Relaxed structures from a DFT study of an interstitial O2 molecule in amorphous In-Ga oxide (In:Ga = 1:5)

They can include metastable forms and reference structures, such as a clean host or a free molecule. Learned potentials proposed many of the starting structures, and made any amorphous part.

A periodic cell (Ga60In12O110, charge -2), relaxed in HSE06:
182
Lattice="13.0567 0 0 0 13.0567 0 0 0 13.0567" pbc="T T T"
O 5.168 10.673 0.039
Ga 11.46 1.257 0.183
O 12.517 10.219 0.179
Ga 9.624 5.468 0.431
In 0.989 11.617 0.411
O 1.772 0.531 0.587
O 5.977 5.483 0.599
In 7.131 10.447 0.597
Ga 6.334 1.323 0.823
O 4.599 0.464 0.896
Ga 12.059 4.098 0.944
O 12.873 7.432 0.909
O 9.841 8.722 0.93
Ga 2.282 4.025 1.123
O 3.272 5.528 1.207
O 10.971 13.038 1.423
Ga 2.924 8.707 1.515
Ga 9.656 11.756 1.518
O 0.615 4.758 1.561
O 8.402 6.364 1.633
O 11.379 2.504 1.718
O 2.245 10.344 1.746
Ga 3.041 1.085 1.752
O 4.498 7.808 1.837
In 11.667 9.167 1.846
O 10.738 5.124 1.936
O 7.922 11.989 2.135
O 7.258 9.113 2.234
O 3.012 2.804 2.291
Ga 6.802 5.563 2.256
Ga 0.477 6.505 2.34
Ga 8.774 8.019 2.301
O 6.768 1.565 2.564
O 2.02 7.527 2.627
O 0.292 11.774 2.563
O 10.709 10.855 2.699
O 10.543 2.418 2.853
Ga 3.398 6.314 2.905
O 7.716 4.11 2.99
Ga 5.764 8.368 3.047
Ga 11.757 12.524 3.093
Ga 1.144 10.319 3.251
O 2.711 0.331 3.446
O 5.188 4.584 3.379
O 12.991 8.917 3.424
Ga 7.203 12.997 3.45
In 9.715 4.289 3.542
O 6.547 6.802 3.636
O 10.047 8.1 3.58
O 12.729 1.102 3.745
O 2.367 4.944 3.708
O 5.561 12.207 3.724
Ga 6.365 3.064 3.76
O 13.012 6.202 4.071
O 4.777 9.437 4.126
Ga 3.496 3.515 4.175
Ga 4.325 0.362 4.357
O 4.781 2.108 4.366
Ga 1.32 1.112 4.466
O 4.015 7.004 4.541
O 10.661 12.943 4.585
Ga 11.337 1.858 4.748
O 2.195 10.232 4.688
Ga 0.869 4.549 4.8
O 1.877 2.787 4.971
O 12.202 3.817 4.975
Ga 5.354 5.76 4.951
O 7.695 0.589 5.099
O 9.758 2.771 5.092
Ga 12.951 7.789 5.067
Ga 3.235 8.64 5.215
Ga 10.019 8.787 5.235
Ga 5.127 10.881 5.169
O 9.64 5.45 5.394
O 6.883 3.273 5.591
O 9.212 10.376 5.652
O 4.36 4.367 5.798
O 1.593 7.85 5.845
O 11.78 9.105 5.766
Ga 8.313 2.163 5.937
O 4.181 12.429 5.869
O 1.112 0.047 5.981
O 6.733 10.905 6.032
Ga 10.049 11.997 6.011
Ga 11.29 4.926 6.192
O 6.492 6.255 6.345
In 2.291 11.427 6.422
O 1.603 4.951 6.539
O 8.804 7.964 6.479
O 3.888 9.907 6.484
Ga 8.356 6.122 6.555
O 12.099 6.576 6.591
O 11.551 1.368 6.676
Ga 5.31 3.088 6.802
Ga 7.843 9.611 6.907
In 6.864 12.761 6.898
Ga 2.064 6.642 7.152
O 3.628 2.324 7.331
O 8.898 12.76 7.31
Ga 0.096 0.738 7.359
Ga 2.251 3.481 7.448
O 3.768 7.177 7.369
Ga 12.137 10.021 7.358
O 6.027 1.447 7.508
O 11.124 11.532 7.489
Ga 5.552 7.224 7.626
O 0.847 10.346 7.574
O 8.854 2.379 7.729
O 6.248 8.911 7.65
O 0.807 2.418 7.844
O 11.262 4.156 7.806
Ga 10.749 2.458 8.004
O 8.384 5.186 8.178
O 5.958 3.958 8.414
Ga 12.141 6.968 8.409
In 4.59 10.105 8.398
O 3.008 12.111 8.36
In 4.245 0.709 8.523
O 11.417 8.718 8.514
O 8.808 10.191 8.485
O 5.674 11.984 8.495
O 0.945 6.706 8.685
Ga 7.729 3.435 8.754
Ga 9.489 11.901 8.827
O 0.321 12.91 8.934
O 2.558 4.238 9.248
O 5.814 6.851 9.395
Ga 9.779 8.917 9.392
In 1.534 11.092 9.447
O 11.644 1.782 9.54
Ga 0.245 2.596 9.58
O 11.012 6.34 9.713
O 3.046 9.674 9.735
Ga 5.552 5.096 9.819
O 8.294 7.892 9.811
Ga 1.445 5.518 10.021
In 8.869 5.92 10.076
O 4.531 2.017 10.204
O 0.011 4.325 10.211
Ga 6.344 11.66 10.189
O 8.002 12.314 10.152
O 9.83 3.935 10.335
O 5.759 9.929 10.266
O 10.414 12.351 10.339
Ga 12.174 12.844 10.342
O 7.626 2.336 10.353
O 1.647 1.919 10.57
O 12.905 11.035 10.586
Ga 11.415 4.84 10.736
Ga 6.579 8.256 10.678
Ga 3.206 3.194 10.815
O 7.102 4.942 10.832
O 0.013 8.142 11.095
O 10.377 9.322 11.103
O 5.23 12.802 11.126
Ga 6.093 1.541 11.173
O 4.38 4.704 11.162
Ga 9.048 2.81 11.541
Ga 12.178 9.643 11.498
In 3.86 9.535 11.629
O 1.906 6.037 11.692
O 5.066 7.83 11.72
Ga 8.944 12.784 11.695
O 12.73 0.246 12.095
O 9.257 6.6 12.055
O 2.723 11.413 12.105
O 9.904 1.312 12.16
O 7.546 9.004 12.17
Ga 1.108 1.706 12.336
Ga 9.263 8.41 12.274
Ga 0.925 7.437 12.443
O 7.288 0.569 12.499
Ga 6.77 4.324 12.542
O 11.265 4.95 12.543
O 2.483 3.081 12.61
In 4.127 6.276 12.595
Ga 4.29 12.229 12.649
O 5.876 2.698 12.702
O 12.674 2.667 12.835
O 2.582 8.297 12.822
O 8.979 11.366 12.901
O 8.549 3.908 12.975
